Relaxed structures from a DFT study of these cases:
- bis(cyclopentadienyl)ruthenium adsorbed on a full inhibitor layer of acetylacetone (enol) (bound by Hacac → C5H7O2* + ½ H2; 2.7 per nm²) on bare Cu(111)
- the reaction RuCp2 → C10H9Ru* + H* (by C-H scission; RuCp2 = bis(cyclopentadienyl)ruthenium) at a full inhibitor layer of acetylacetone (enol) (bound by Hacac → C5H7O2* + ½ H2; 2.7 per nm²) on bare Cu(111)
- bis(cyclopentadienyl)ruthenium adsorbed on a full inhibitor layer of acetylacetone (enol) (bound by Hacac → C5H7O2* + ½ H2; 2.7 per nm²), less one molecule per cell, on bare Cu(111)
- the reaction RuCp2 → C10H9Ru* + H* (by C-H scission; RuCp2 = bis(cyclopentadienyl)ruthenium) at a full inhibitor layer of acetylacetone (enol) (bound by Hacac → C5H7O2* + ½ H2; 2.7 per nm²), less one molecule per cell, on bare Cu(111)

They can include metastable forms and reference structures, such as a clean host or a free molecule. Learned potentials proposed many of the starting structures, and made any amorphous part.

A slab (C30Cu108H38O8Ru), relaxed in r2SCAN+rVV10 with the first 54 atoms held:
185
Lattice="13.0813 0 0 -6.5407 11.3288 0 0 0 27.5" pbc="T T F"
Cu 2.907 0 6
Cu 7.267 0 6
Cu 11.628 0 6
Cu 0.727 1.259 6
Cu 5.087 1.259 6
Cu 9.448 1.259 6
Cu -1.454 2.518 6
Cu 2.907 2.518 6
Cu 7.267 2.518 6
Cu 0.727 3.776 6
Cu 5.087 3.776 6
Cu 9.448 3.776 6
Cu -1.454 5.035 6
Cu 2.907 5.035 6
Cu 7.267 5.035 6
Cu -3.634 6.294 6
Cu 0.727 6.294 6
Cu 5.087 6.294 6
Cu -1.454 7.553 6
Cu 2.907 7.553 6
Cu 7.267 7.553 6
Cu -3.634 8.811 6
Cu 0.727 8.811 6
Cu 5.087 8.811 6
Cu -5.814 10.07 6
Cu -1.453 10.07 6
Cu 2.907 10.07 6
Cu 1.454 0 8.055
Cu 5.814 0 8.055
Cu 10.174 0 8.055
Cu -0.727 1.259 8.055
Cu 3.634 1.259 8.055
Cu 7.994 1.259 8.055
Cu 1.454 2.518 8.055
Cu 5.814 2.518 8.055
Cu 10.174 2.518 8.055
Cu -0.727 3.776 8.055
Cu 3.634 3.776 8.055
Cu 7.994 3.776 8.055
Cu -2.907 5.035 8.055
Cu 1.454 5.035 8.055
Cu 5.814 5.035 8.055
Cu -0.727 6.294 8.055
Cu 3.634 6.294 8.055
Cu 7.994 6.294 8.055
Cu -2.907 7.553 8.055
Cu 1.454 7.553 8.055
Cu 5.814 7.553 8.055
Cu -5.087 8.811 8.055
Cu -0.727 8.811 8.055
Cu 3.634 8.811 8.055
Cu -2.907 10.07 8.055
Cu 1.454 10.07 8.055
Cu 5.814 10.07 8.055
Cu 2.183 1.237 10.1
Cu 6.537 1.258 10.094
Cu -0.025 2.502 10.088
Cu 4.359 2.505 10.077
Cu 8.712 2.499 10.111
Cu 2.18 3.756 10.07
Cu 6.543 3.773 10.098
Cu 10.902 3.759 10.126
Cu -0.01 5.025 10.115
Cu 4.357 5.02 10.07
Cu 8.715 5.023 10.076
Cu -2.164 6.282 10.143
Cu 2.169 6.282 10.096
Cu 6.551 6.294 10.135
Cu -0.016 7.536 10.136
Cu 4.341 7.535 10.097
Cu 8.694 7.556 10.113
Cu -2.184 8.779 10.127
Cu 2.162 8.781 10.092
Cu 6.539 8.797 10.11
Cu 0.003 10.045 10.09
Cu -4.365 10.063 10.094
Cu 4.361 10.072 10.094
Cu -2.198 11.312 10.086
Cu 2.173 11.325 10.093
Cu 6.529 11.312 10.104
Cu 10.884 1.255 10.152
Cu 0.772 1.268 12.075
Cu 5.062 1.252 12.126
Cu 2.92 2.503 12.142
Cu 7.177 2.463 12.134
Cu 0.788 3.752 12.084
Cu 5.051 3.761 12.106
Cu 9.466 3.792 12.072
Cu 2.924 4.982 12.106
Cu 7.23 5.058 12.149
Cu 0.72 6.217 12.133
Cu 5.058 6.247 12.109
Cu 9.43 6.303 12.084
Cu 2.947 7.515 12.149
Cu -3.627 8.773 12.115
Cu 5.044 8.779 12.104
Cu 0.695 8.862 12.14
Cu 2.894 10.039 12.074
Cu -1.449 10.089 12.095
Cu 7.219 10.053 12.109
Cu 0.677 11.308 12.116
Cu 2.936 0.018 12.164
Cu 9.391 1.233 12.163
Cu 11.634 2.488 12.181
Cu -1.461 5.064 12.2
Cu 7.243 7.539 12.248
Cu 5.054 11.24 12.166
Cu -1.459 7.556 12.285
O 8.063 3.691 13.59
O 1.461 7.542 13.632
O -4.412 10.061 13.653
O 12.033 1.034 13.799
O -1.409 3.775 13.844
O 8.822 0.959 14.096
O 6.702 8.002 14.224
O -1.388 7.812 14.34
H 1.499 1.834 14.723
H 5.055 1.969 14.915
C 8.028 3.722 14.893
H 1.368 4.495 14.909
C 1.577 7.526 14.925
C -4.212 9.964 14.929
C 11.628 1.103 15.016
H 4.834 4.619 14.996
H 6.907 5.502 15.049
H 3.634 8.056 14.958
H -2.154 10.427 14.972
C -1.691 3.569 15.074
H 8.626 5.743 15.136
H 3.316 6.341 15.124
H 4.408 10.43 15.117
H 3.332 0.49 15.177
C 8.309 1.265 15.206
H -2.403 5.555 15.283
C 2.964 7.331 15.435
C 7.025 8.325 15.394
C 7.822 5.079 15.469
C -0.865 7.806 15.48
C -3.078 10.77 15.457
C 1.43 2.389 15.65
C 11.343 2.301 15.661
C 8.084 2.584 15.669
C 1.355 3.81 15.747
H 0.388 11.082 15.716
C 4.974 11.13 15.74
C 4.983 2.555 15.822
C 0.514 7.668 15.793
C -4.995 9.187 15.766
C 4.877 3.978 15.868
C -1.944 4.784 15.901
H 5.98 10.713 15.858
H 2.057 10.617 15.99
C 7.895 0.117 16.087
H -0.976 5.172 16.229
H 5.582 6.947 16.168
H -2.818 7.903 16.368
H 3.029 7.409 16.52
C 6.194 7.769 16.527
H -2.982 10.701 16.538
H 7.764 5.073 16.557
H 11.055 2.253 16.702
H 7.852 2.703 16.72
C -1.777 7.953 16.678
H 4.507 11.232 16.72
Ru 3.125 3.118 16.784
H -2.552 4.573 16.78
H 0.757 7.67 16.848
H -4.786 9.263 16.827
H 5.535 8.552 16.914
C 1.365 1.85 16.97
H 7.774 0.406 17.13
C 1.245 4.152 17.131
H 1.388 0.8 17.226
C 4.993 2.07 17.166
C 4.835 4.376 17.242
H -1.592 8.914 17.166
H -1.569 7.177 17.418
H 6.822 7.431 17.354
H 5.068 1.036 17.467
H 1.171 5.154 17.529
H 4.753 5.385 17.614
C 1.248 2.939 17.888
C 4.906 3.194 18.045
H 1.175 2.86 18.962
H 4.893 3.159 19.123

A slab (C30Cu108H38O8Ru), relaxed in r2SCAN+rVV10 with the first 54 atoms held:
185
Lattice="13.0813 0 0 -6.5407 11.3288 0 0 0 27.5" pbc="T T F"
Cu 2.907 0 6
Cu 7.267 0 6
Cu 11.628 0 6
Cu 0.727 1.259 6
Cu 5.087 1.259 6
Cu 9.448 1.259 6
Cu -1.454 2.518 6
Cu 2.907 2.518 6
Cu 7.267 2.518 6
Cu 0.727 3.776 6
Cu 5.087 3.776 6
Cu 9.448 3.776 6
Cu -1.454 5.035 6
Cu 2.907 5.035 6
Cu 7.267 5.035 6
Cu -3.634 6.294 6
Cu 0.727 6.294 6
Cu 5.087 6.294 6
Cu -1.454 7.553 6
Cu 2.907 7.553 6
Cu 7.267 7.553 6
Cu -3.634 8.811 6
Cu 0.727 8.811 6
Cu 5.087 8.811 6
Cu -5.814 10.07 6
Cu -1.453 10.07 6
Cu 2.907 10.07 6
Cu 1.454 0 8.055
Cu 5.814 0 8.055
Cu 10.174 0 8.055
Cu -0.727 1.259 8.055
Cu 3.634 1.259 8.055
Cu 7.994 1.259 8.055
Cu 1.454 2.518 8.055
Cu 5.814 2.518 8.055
Cu 10.174 2.518 8.055
Cu -0.727 3.776 8.055
Cu 3.634 3.776 8.055
Cu 7.994 3.776 8.055
Cu -2.907 5.035 8.055
Cu 1.454 5.035 8.055
Cu 5.814 5.035 8.055
Cu -0.727 6.294 8.055
Cu 3.634 6.294 8.055
Cu 7.994 6.294 8.055
Cu -2.907 7.553 8.055
Cu 1.454 7.553 8.055
Cu 5.814 7.553 8.055
Cu -5.087 8.811 8.055
Cu -0.727 8.811 8.055
Cu 3.634 8.811 8.055
Cu -2.907 10.07 8.055
Cu 1.454 10.07 8.055
Cu 5.814 10.07 8.055
Cu 2.179 1.236 10.113
Cu 6.527 1.248 10.061
Cu 10.885 1.255 10.136
Cu -0.018 2.498 10.089
Cu 4.356 2.509 10.083
Cu 8.717 2.499 10.108
Cu 2.173 3.754 10.072
Cu 6.531 3.78 10.07
Cu 10.891 3.761 10.136
Cu -0.017 5.019 10.122
Cu 4.356 5.018 10.072
Cu 8.72 5.019 10.087
Cu 2.166 6.284 10.089
Cu 6.542 6.313 10.104
Cu -0.015 7.535 10.131
Cu 4.338 7.53 10.092
Cu 8.697 7.551 10.115
Cu -2.183 8.775 10.128
Cu 2.17 8.803 10.127
Cu 6.541 8.8 10.107
Cu 0.001 10.04 10.082
Cu -4.359 10.062 10.097
Cu 4.339 10.066 10.108
Cu -2.2 11.316 10.092
Cu 2.179 11.326 10.117
Cu 6.54 11.309 10.097
Cu -2.166 6.281 10.159
Cu 7.181 0.006 12.077
Cu 0.788 1.26 12.109
Cu 5.065 1.259 12.138
Cu -1.436 2.488 12.136
Cu 2.931 2.503 12.146
Cu 7.164 2.511 12.061
Cu 0.799 3.752 12.102
Cu 5.069 3.762 12.137
Cu 9.367 3.844 12.13
Cu 2.931 4.975 12.094
Cu 7.213 5.028 12.095
Cu 0.719 6.225 12.12
Cu 5.064 6.241 12.104
Cu 9.417 6.288 12.117
Cu 2.955 7.516 12.136
Cu -3.624 8.764 12.115
Cu 5.052 8.767 12.085
Cu 0.674 8.859 12.139
Cu 7.238 10.023 12.11
Cu -1.458 10.081 12.093
Cu 5.085 11.232 12.106
Cu 2.943 0.011 12.175
Cu 9.375 1.256 12.175
Cu -1.477 5.043 12.214
Cu 7.246 7.509 12.24
Cu 2.876 10.051 12.194
Cu -1.463 7.539 12.303
O 1.545 7.483 13.633
O 12.262 0.955 13.703
O -4.398 10.061 13.687
O 9.222 2.729 13.776
O -1.116 3.693 13.831
O 2.693 11.32 13.922
O 6.79 7.931 14.194
O -1.222 7.791 14.376
H 7.178 4.268 14.737
H 3.371 5.917 14.68
H 1.741 1.611 14.809
C 11.888 0.977 14.939
C 8.542 2.679 14.859
C 1.667 7.141 14.88
C -4.091 9.833 14.924
H -2.016 10.186 14.932
C 8.541 0.203 14.979
C -1.455 3.438 15.039
H 0.761 9.83 14.963
H 4.789 10.259 14.999
H 5.241 1.882 15.076
H 1.444 4.243 15.146
H 3.737 7.577 15.085
H 3.554 0.308 15.17
H 4.9 4.517 15.257
H 8.77 4.758 15.266
H -2.289 5.373 15.283
C 3.042 6.758 15.305
C 8.021 3.976 15.38
C 7.237 8.088 15.36
C -2.908 10.581 15.436
C 8.243 1.471 15.492
C -0.724 7.547 15.502
C 11.589 2.157 15.603
C 5.29 10.989 15.642
C -4.787 8.949 15.738
C 1.454 10.32 15.658
C 1.62 2.106 15.765
C 0.614 7.155 15.77
H 2.258 9.606 15.849
H 6.312 10.63 15.8
C 1.461 3.512 15.942
C -1.788 4.616 15.89
C 5.133 2.432 16.001
C 4.958 3.844 16.101
H 6.252 6.331 16.068
H -0.846 5.051 16.232
H 7.665 1.517 16.403
H 7.668 3.913 16.408
H 3.1 6.47 16.355
H -2.654 7.599 16.431
C 6.552 7.305 16.453
H -2.79 10.489 16.514
H 11.296 2.086 16.641
H 0.935 10.549 16.588
H 4.783 11.059 16.604
C -1.61 7.713 16.715
H 5.641 7.838 16.747
H -2.388 4.353 16.761
H 0.852 6.924 16.801
H -4.483 8.912 16.776
Ru 3.249 2.865 16.968
C 1.564 1.487 17.052
H -1.473 8.722 17.116
H 1.642 0.429 17.25
C 5.165 1.899 17.328
C 1.305 3.765 17.341
H 7.174 7.183 17.339
C 4.891 4.189 17.488
H -1.349 7.009 17.506
H 5.287 0.858 17.591
H 1.162 4.731 17.801
H 4.772 5.183 17.893
C 1.369 2.513 18.028
C 5.016 2.984 18.248
H 1.281 2.368 19.094
H 5.006 2.908 19.324

A slab (C20Cu108H28O8), relaxed in r2SCAN+rVV10 with the first 54 atoms held:
164
Lattice="13.0813 0 0 -6.5407 11.3288 0 0 0 25" pbc="T T F"
Cu 2.907 0 6
Cu 7.267 0 6
Cu 11.628 0 6
Cu 0.727 1.259 6
Cu 5.087 1.259 6
Cu 9.448 1.259 6
Cu -1.454 2.518 6
Cu 2.907 2.518 6
Cu 7.267 2.518 6
Cu 0.727 3.776 6
Cu 5.087 3.776 6
Cu 9.448 3.776 6
Cu -1.454 5.035 6
Cu 2.907 5.035 6
Cu 7.267 5.035 6
Cu -3.634 6.294 6
Cu 0.727 6.294 6
Cu 5.087 6.294 6
Cu -1.454 7.553 6
Cu 2.907 7.553 6
Cu 7.267 7.553 6
Cu -3.634 8.811 6
Cu 0.727 8.811 6
Cu 5.087 8.811 6
Cu -5.814 10.07 6
Cu -1.453 10.07 6
Cu 2.907 10.07 6
Cu 1.454 0 8.056
Cu 5.814 0 8.056
Cu 10.174 0 8.056
Cu -0.727 1.259 8.056
Cu 3.634 1.259 8.056
Cu 7.994 1.259 8.056
Cu 1.454 2.518 8.056
Cu 5.814 2.518 8.056
Cu 10.174 2.518 8.056
Cu -0.727 3.776 8.056
Cu 3.634 3.776 8.056
Cu 7.994 3.776 8.056
Cu -2.907 5.035 8.056
Cu 1.454 5.035 8.056
Cu 5.814 5.035 8.056
Cu -0.727 6.294 8.056
Cu 3.634 6.294 8.056
Cu 7.994 6.294 8.056
Cu -2.907 7.553 8.056
Cu 1.454 7.553 8.056
Cu 5.814 7.553 8.056
Cu -5.087 8.811 8.056
Cu -0.727 8.811 8.056
Cu 3.634 8.811 8.056
Cu -2.907 10.07 8.056
Cu 1.454 10.07 8.056
Cu 5.814 10.07 8.056
Cu 2.173 1.236 10.118
Cu 6.527 1.248 10.059
Cu 10.887 1.251 10.133
Cu -0.016 2.498 10.091
Cu 4.355 2.507 10.08
Cu 8.72 2.498 10.117
Cu 2.17 3.756 10.076
Cu 6.53 3.776 10.067
Cu 10.883 3.762 10.138
Cu -0.015 5.017 10.123
Cu 4.357 5.019 10.07
Cu 8.722 5.01 10.095
Cu 2.168 6.286 10.09
Cu 6.546 6.31 10.104
Cu -0.012 7.537 10.126
Cu 4.338 7.53 10.093
Cu 8.701 7.547 10.116
Cu -2.183 8.778 10.125
Cu 2.174 8.802 10.127
Cu 6.543 8.797 10.105
Cu 0.001 10.04 10.081
Cu -4.357 10.059 10.095
Cu 4.345 10.07 10.108
Cu -2.2 11.317 10.091
Cu 2.178 11.324 10.109
Cu 6.543 11.312 10.1
Cu -2.164 6.282 10.153
Cu 7.193 0.009 12.07
Cu 0.787 1.266 12.129
Cu 5.068 1.259 12.135
Cu 2.932 2.506 12.141
Cu 7.173 2.506 12.06
Cu 11.622 2.484 12.117
Cu 0.798 3.753 12.114
Cu 5.071 3.761 12.128
Cu 2.934 4.979 12.089
Cu 7.216 5.019 12.087
Cu 0.721 6.23 12.114
Cu 5.068 6.246 12.101
Cu 9.424 6.274 12.11
Cu 2.962 7.522 12.149
Cu -3.617 8.757 12.119
Cu 5.058 8.769 12.086
Cu 0.69 8.864 12.137
Cu 7.238 10.016 12.102
Cu -1.452 10.086 12.089
Cu 5.091 11.24 12.115
Cu 2.941 0.011 12.169
Cu 9.386 1.268 12.175
Cu 9.36 3.809 12.179
Cu -1.48 5.043 12.204
Cu 7.252 7.506 12.239
Cu 2.889 10.063 12.184
Cu -1.457 7.538 12.276
O 1.545 7.449 13.641
O 12.396 0.915 13.719
O -4.387 10.065 13.668
O -1.02 3.673 13.786
O 9.281 0.168 13.93
O 9.22 2.965 13.99
O 6.971 7.788 14.232
O -1.211 7.912 14.301
H 6.851 4.261 14.675
H 3.227 5.732 14.807
H 0.788 9.89 14.83
C 8.501 0.311 14.939
C 8.36 2.8 14.914
C 1.62 7.11 14.892
C -4.194 9.997 14.948
C 12.019 0.975 14.95
C -1.359 3.44 14.999
H 4.836 10.284 14.982
H -2.25 10.835 15.036
H -2.386 5.286 15.136
H 3.72 7.387 15.081
H 2.996 0.676 15.181
C 8.055 1.537 15.444
C 7.631 4.012 15.412
C 2.96 6.646 15.355
C -0.765 7.644 15.444
C 7.317 8.085 15.399
H 8.303 4.87 15.453
C -3.233 11.003 15.494
C 11.766 2.176 15.603
C 1.464 10.369 15.55
H 2.299 9.68 15.698
C 5.301 11.002 15.663
C -1.832 4.611 15.793
C 0.546 7.196 15.756
C -4.827 9.083 15.773
H 6.285 10.603 15.931
H 6.167 6.437 16.137
H -0.959 5.157 16.16
H 7.357 1.5 16.271
H -2.708 7.537 16.328
H 7.153 3.849 16.377
H 2.992 6.45 16.426
C 6.628 7.345 16.523
H 0.935 10.52 16.49
H 11.433 2.117 16.631
H -2.446 4.316 16.644
C -1.703 7.851 16.607
H -3.148 10.962 16.579
H 4.701 11.107 16.566
H 0.741 6.954 16.793
H -1.753 8.922 16.827
H -4.612 9.164 16.832
H 5.842 7.982 16.941
H 7.317 7.104 17.335
H -1.375 7.333 17.508

A slab (C30Cu108H38O8Ru), relaxed in r2SCAN+rVV10 with the first 54 atoms held:
185
Lattice="13.0813 0 0 -6.5407 11.3288 0 0 0 27.5" pbc="T T F"
Cu 2.907 0 6
Cu 7.267 0 6
Cu 11.628 0 6
Cu 0.727 1.259 6
Cu 5.087 1.259 6
Cu 9.448 1.259 6
Cu -1.454 2.518 6
Cu 2.907 2.518 6
Cu 7.267 2.518 6
Cu 0.727 3.776 6
Cu 5.087 3.776 6
Cu 9.448 3.776 6
Cu -1.454 5.035 6
Cu 2.907 5.035 6
Cu 7.267 5.035 6
Cu -3.634 6.294 6
Cu 0.727 6.294 6
Cu 5.087 6.294 6
Cu -1.454 7.553 6
Cu 2.907 7.553 6
Cu 7.267 7.553 6
Cu -3.634 8.811 6
Cu 0.727 8.811 6
Cu 5.087 8.811 6
Cu -5.814 10.07 6
Cu -1.453 10.07 6
Cu 2.907 10.07 6
Cu 1.454 0 8.055
Cu 5.814 0 8.055
Cu 10.174 0 8.055
Cu -0.727 1.259 8.055
Cu 3.634 1.259 8.055
Cu 7.994 1.259 8.055
Cu 1.454 2.518 8.055
Cu 5.814 2.518 8.055
Cu 10.174 2.518 8.055
Cu -0.727 3.776 8.055
Cu 3.634 3.776 8.055
Cu 7.994 3.776 8.055
Cu -2.907 5.035 8.055
Cu 1.454 5.035 8.055
Cu 5.814 5.035 8.055
Cu -0.727 6.294 8.055
Cu 3.634 6.294 8.055
Cu 7.994 6.294 8.055
Cu -2.907 7.553 8.055
Cu 1.454 7.553 8.055
Cu 5.814 7.553 8.055
Cu -5.087 8.811 8.055
Cu -0.727 8.811 8.055
Cu 3.634 8.811 8.055
Cu -2.907 10.07 8.055
Cu 1.454 10.07 8.055
Cu 5.814 10.07 8.055
Cu 2.189 3.757 10.042
Cu 2.178 1.248 10.123
Cu 6.544 1.258 10.107
Cu 10.896 1.256 10.133
Cu -0.015 2.501 10.091
Cu 4.359 2.524 10.112
Cu 8.698 2.504 10.093
Cu 6.524 3.765 10.147
Cu 10.903 3.761 10.112
Cu -0.008 5.026 10.107
Cu 4.362 4.993 10.115
Cu 8.706 5.027 10.067
Cu -2.169 6.283 10.135
Cu 2.171 6.274 10.1
Cu 6.549 6.292 10.129
Cu -0.021 7.54 10.124
Cu 4.335 7.533 10.087
Cu 8.688 7.555 10.115
Cu -2.186 8.778 10.127
Cu 2.159 8.782 10.084
Cu 6.536 8.794 10.111
Cu -4.368 10.058 10.088
Cu 0.008 10.061 10.106
Cu 4.361 10.07 10.086
Cu -2.201 11.314 10.079
Cu 2.167 11.321 10.085
Cu 6.537 11.311 10.101
Cu 9.476 3.78 12.041
Cu 2.928 0.002 12.149
Cu 0.741 1.245 12.107
Cu 5.057 1.222 12.084
Cu 9.454 1.23 12.105
Cu 0.762 3.762 12.071
Cu 2.907 4.999 12.125
Cu 7.235 5.101 12.142
Cu 0.693 6.247 12.122
Cu -3.64 6.308 12.075
Cu 5.056 6.272 12.088
Cu 2.942 7.52 12.14
Cu -3.626 8.773 12.117
Cu 0.702 8.848 12.131
Cu 5.045 8.781 12.098
Cu 2.905 10.039 12.065
Cu 7.217 10.038 12.107
Cu -1.447 10.074 12.093
Cu 2.897 2.492 12.179
Cu 7.202 2.48 12.17
Cu 11.623 2.512 12.176
Cu -1.459 5.05 12.182
Cu 5.047 11.244 12.157
Cu 0.694 11.284 12.171
Cu 5.059 3.739 12.304
Cu -1.463 7.556 12.296
Cu 7.236 7.557 12.273
H 2.125 3.777 13.023
O 8.171 3.924 13.583
O 1.48 7.551 13.643
O -4.412 10.059 13.661
O 12.328 0.934 13.77
O 8.177 1.228 13.781
O -1.272 3.695 13.937
C 5.184 3.557 14.24
O 6.757 7.923 14.327
O -1.378 7.666 14.369
H 5.257 1.371 14.708
H 1.339 2.326 14.702
C 8.448 3.921 14.846
H 1.428 5.013 14.801
H 5.341 5.704 14.83
H 3.627 8.411 14.756
H 9.357 5.833 14.936
C 1.608 7.773 14.916
C -4.157 9.95 14.927
H -2.119 10.492 14.897
C 11.94 0.955 15.003
C 8.364 1.46 15.029
H 4.819 10.244 14.996
H 3.323 0.512 15.144
C 5.326 2.388 15.067
C 5.369 4.667 15.139
C -1.369 3.425 15.175
H 7.645 5.808 15.275
H 3.417 6.77 15.336
C 3.013 7.786 15.415
C -3.037 10.797 15.419
C 8.574 5.271 15.46
C -0.842 7.837 15.49
C 7.127 8.277 15.473
H 2.359 10.788 15.506
C 8.576 2.738 15.56
C 1.639 2.917 15.555
C 1.697 4.343 15.605
H -1.733 5.474 15.596
C 11.7 2.122 15.704
C 5.274 10.963 15.683
C 0.544 7.946 15.776
C -4.876 9.142 15.788
C 8.287 0.263 15.922
H 6.279 10.594 15.905
H 0.715 11.221 15.918
Ru 3.692 3.545 15.951
C -1.464 4.569 16.133
C 5.638 2.765 16.412
H 5.54 7.114 16.359
H -2.784 7.778 16.403
H 3.094 8.128 16.448
C 5.674 4.191 16.458
H 8.783 5.244 16.528
H -2.888 10.728 16.495
H 8.755 2.812 16.625
H -0.486 4.717 16.597
H 4.702 11.021 16.609
C 6.361 7.752 16.67
C -1.747 7.9 16.702
H 11.483 2.029 16.761
C 2.042 2.412 16.827
H 0.795 8.111 16.818
H -4.632 9.23 16.84
H 8.588 0.477 16.947
H -2.181 4.364 16.929
C 2.137 4.721 16.911
H 2.095 1.372 17.109
H 5.835 2.095 17.238
H -1.626 8.858 17.215
H 5.894 4.794 17.327
H 2.271 5.731 17.268
H 7.03 7.186 17.324
H 5.968 8.585 17.258
H -1.47 7.121 17.416
C 2.356 3.526 17.666
H 2.704 3.475 18.687

A slab (C30Cu108H38O8Ru), relaxed in r2SCAN+rVV10 with the first 54 atoms held:
185
Lattice="13.0813 0 0 -6.5407 11.3288 0 0 0 27.5" pbc="T T F"
Cu 2.907 0 6
Cu 7.267 0 6
Cu 11.628 0 6
Cu 0.727 1.259 6
Cu 5.087 1.259 6
Cu 9.448 1.259 6
Cu -1.454 2.518 6
Cu 2.907 2.518 6
Cu 7.267 2.518 6
Cu 0.727 3.776 6
Cu 5.087 3.776 6
Cu 9.448 3.776 6
Cu -1.454 5.035 6
Cu 2.907 5.035 6
Cu 7.267 5.035 6
Cu -3.634 6.294 6
Cu 0.727 6.294 6
Cu 5.087 6.294 6
Cu -1.454 7.553 6
Cu 2.907 7.553 6
Cu 7.267 7.553 6
Cu -3.634 8.811 6
Cu 0.727 8.811 6
Cu 5.087 8.811 6
Cu -5.814 10.07 6
Cu -1.453 10.07 6
Cu 2.907 10.07 6
Cu 1.454 0 8.055
Cu 5.814 0 8.055
Cu 10.174 0 8.055
Cu -0.727 1.259 8.055
Cu 3.634 1.259 8.055
Cu 7.994 1.259 8.055
Cu 1.454 2.518 8.055
Cu 5.814 2.518 8.055
Cu 10.174 2.518 8.055
Cu -0.727 3.776 8.055
Cu 3.634 3.776 8.055
Cu 7.994 3.776 8.055
Cu -2.907 5.035 8.055
Cu 1.454 5.035 8.055
Cu 5.814 5.035 8.055
Cu -0.727 6.294 8.055
Cu 3.634 6.294 8.055
Cu 7.994 6.294 8.055
Cu -2.907 7.553 8.055
Cu 1.454 7.553 8.055
Cu 5.814 7.553 8.055
Cu -5.087 8.811 8.055
Cu -0.727 8.811 8.055
Cu 3.634 8.811 8.055
Cu -2.907 10.07 8.055
Cu 1.454 10.07 8.055
Cu 5.814 10.07 8.055
Cu 4.359 0 10.079
Cu 2.19 1.277 10.11
Cu 6.527 1.255 10.119
Cu 10.898 1.256 10.115
Cu -0.03 2.512 10.124
Cu 4.344 2.509 10.085
Cu 8.708 2.499 10.102
Cu 2.179 3.736 10.127
Cu 6.533 3.754 10.123
Cu 10.9 3.754 10.126
Cu 0.005 5.021 10.054
Cu 4.366 5.015 10.086
Cu 8.71 5.019 10.071
Cu -2.165 6.286 10.108
Cu 2.157 6.281 10.094
Cu 6.551 6.293 10.137
Cu -0.017 7.528 10.129
Cu 4.332 7.534 10.093
Cu 8.698 7.552 10.113
Cu -2.2 8.768 10.13
Cu 2.173 8.8 10.126
Cu 6.544 8.79 10.093
Cu 0.002 10.05 10.104
Cu -4.354 10.051 10.078
Cu 4.352 10.067 10.076
Cu 2.172 11.317 10.106
Cu 6.536 11.321 10.076
Cu 9.459 6.266 12.045
Cu 0.754 1.256 12.103
Cu 5.015 1.259 12.127
Cu 9.46 1.271 12.094
Cu 7.233 2.481 12.144
Cu 5.058 3.74 12.133
Cu 0.739 3.751 12.144
Cu 9.485 3.793 12.1
Cu -1.44 5.024 12.127
Cu 2.92 5.011 12.071
Cu 7.239 5.061 12.14
Cu 0.708 6.208 12.139
Cu 5.068 6.266 12.124
Cu 0.676 8.82 12.14
Cu 5.087 8.769 12.063
Cu 2.917 10.017 12.124
Cu -1.501 10.081 12.08
Cu 7.25 10.089 12.075
Cu 0.665 11.242 12.138
Cu -3.665 11.313 12.08
Cu 5.166 11.308 12.102
Cu 2.944 7.509 12.156
Cu 7.21 7.527 12.238
Cu -1.48 7.557 12.246
Cu -3.647 8.831 12.167
Cu 11.642 2.488 12.271
Cu 2.911 2.51 12.412
H -0.03 4.969 13.095
O 3.718 11.265 13.636
O 7.553 1.08 13.746
O 8.036 3.746 13.655
O 1.462 7.567 13.681
O -4.732 8.268 13.812
C 4.349 2.525 13.911
O 11.073 2.679 14.271
O -1.468 7.643 14.271
H 4.4 0.354 14.519
H 0.532 1.635 14.52
H 4.645 4.715 14.45
H 4.918 9.117 14.636
C 4.556 1.385 14.798
C 4.675 3.676 14.751
O 6.081 6.763 14.759
H -4.111 10.722 14.804
C 4.166 11.08 14.847
C 8.242 3.615 14.924
H 0.74 4.29 14.91
H 3.613 7.045 14.896
C 1.465 7.167 14.914
H -2.819 9.527 14.908
C 7.742 1.189 15.001
C -4.776 8.728 15.016
H 3.242 9.195 15.138
H 9.737 5.047 15.241
H 2.775 5.545 15.256
H 8.11 5.692 15.268
C 4.218 9.66 15.286
C -3.791 9.808 15.321
H 1.621 10.467 15.319
C 0.924 2.117 15.407
C 11.137 2.157 15.411
C 2.757 6.629 15.428
C -1.003 7.385 15.408
C 8.078 2.411 15.602
C 1.047 3.526 15.609
C 8.719 4.853 15.599
C 11.086 0.767 15.695
Ru 3.025 2.611 15.699
C 0.353 7.15 15.738
H 0.002 10.939 15.75
C 6.428 7.279 15.837
C 1.045 11.261 15.797
C 5.074 3.245 16.048
C 7.434 8.277 15.994
C 4.993 1.827 16.082
H -3.001 7.252 16.204
H -1.544 4.072 16.297
H 4.535 9.547 16.321
H -3.703 10.02 16.386
H 2.861 6.794 16.501
C 1.395 1.456 16.578
C 11.278 3.064 16.611
C -1.977 7.314 16.564
H 1.414 0.39 16.736
H 11.344 0.476 16.706
H 8.229 2.413 16.673
H 8.728 4.784 16.686
H 7.891 0.043 16.837
H 0.537 6.854 16.764
H 5.221 1.198 16.929
C 1.597 3.736 16.908
H 5.386 3.884 16.86
H 4.964 6.118 16.903
H 7.565 8.692 16.987
C 5.781 6.799 17.125
H 10.335 3.087 17.161
H -1.759 6.458 17.207
H -1.878 8.212 17.181
H -1.037 2.685 17.288
H 1.811 4.691 17.361
C 1.821 2.457 17.505
H 6.529 6.278 17.73
H 5.414 7.635 17.725
H 2.241 2.279 18.484
